Relaxed structures: InAs/In0.6875Al0.3125As on InAs(001)

Each layer is strained to the substrate's lattice, and an alloy is one quasirandom cell.

A superlattice of the two layers (Al6As48In42), relaxed in r2SCAN:
96
Lattice="8.6069 0 0 0 8.6069 0 0 0 35.6556" pbc="T T T"
In 0.006 0.002 0.814
In 4.299 0.002 0.831
In 0.005 4.3 0.772
In 4.299 4.3 0.82
As 2.148 0.002 2.338
As 6.461 0.001 2.328
As 2.139 4.3 2.32
As 6.468 4.302 2.311
In 2.148 2.155 3.843
In 6.46 2.154 3.835
In 2.148 6.452 3.839
In 6.46 6.452 3.834
As 4.306 2.153 5.349
As 4.305 6.453 5.347
As 8.605 2.152 5.358
As 8.606 6.455 5.356
In -0.001 0 6.87
In 4.304 0 6.864
In -0.001 4.303 6.867
In 4.305 4.303 6.863
As 2.152 0 8.384
As 6.455 0 8.385
As 2.152 4.303 8.377
As 6.455 4.303 8.379
In 2.15 2.156 9.896
In 6.457 2.156 9.896
In 2.15 6.451 9.895
In 6.457 6.451 9.896
As 0 2.164 11.417
As 4.303 2.158 11.406
As 0 6.443 11.416
As 4.303 6.449 11.406
In 0 0 12.911
In 4.304 0 12.906
In 4.304 4.304 12.93
In 0 4.305 12.958
As 2.154 0 14.415
As 6.453 0.001 14.416
As 2.168 4.304 14.468
As 6.439 4.304 14.469
In 2.175 2.127 15.955
In 6.432 2.127 15.959
In 2.175 6.48 15.956
In 6.432 6.48 15.958
As 0.002 2.138 17.432
As 0.001 6.468 17.436
As 4.301 2.042 17.514
As 4.302 6.567 17.519
Al 4.301 0.003 18.935
In 0.002 4.301 18.915
In 4.302 4.301 18.902
In 0.001 0.002 18.963
As 2.272 0.004 20.368
As 6.334 0.011 20.355
As 2.157 4.298 20.409
As 6.45 4.29 20.397
In 2.195 2.151 21.916
In 6.412 2.15 21.915
In 2.198 6.455 21.9
In 6.413 6.455 21.868
As 8.591 6.464 23.328
As 8.606 2.144 23.375
As 4.304 2.255 23.502
As 4.325 6.351 23.457
Al 4.322 4.324 24.879
In 8.582 4.324 24.867
In 4.326 8.588 24.867
In 8.579 8.587 24.86
As 6.342 4.305 26.347
As 2.259 4.408 26.255
As 2.148 8.505 26.319
As 6.454 0 26.411
In 2.189 2.161 27.669
Al 6.419 2.154 27.674
Al 2.187 6.451 27.663
Al 6.421 6.454 27.668
As 0 6.433 28.892
As 8.504 2.172 28.986
As 4.306 6.551 29.018
As 4.408 2.057 29.112
In 8.589 8.581 30.436
In 4.324 4.328 30.482
In 8.586 4.329 30.475
Al 4.324 8.586 30.469
As 2.248 8.603 31.839
As 6.36 8.584 31.884
As 2.15 4.304 31.952
As 6.457 4.321 32.002
In 2.17 2.121 33.416
In 6.439 2.119 33.433
In 2.171 6.483 33.422
In 6.439 6.484 33.469
As 0.006 2.128 34.921
As 0.014 6.477 34.936
As 4.299 2.142 34.961
As 4.291 6.463 34.977
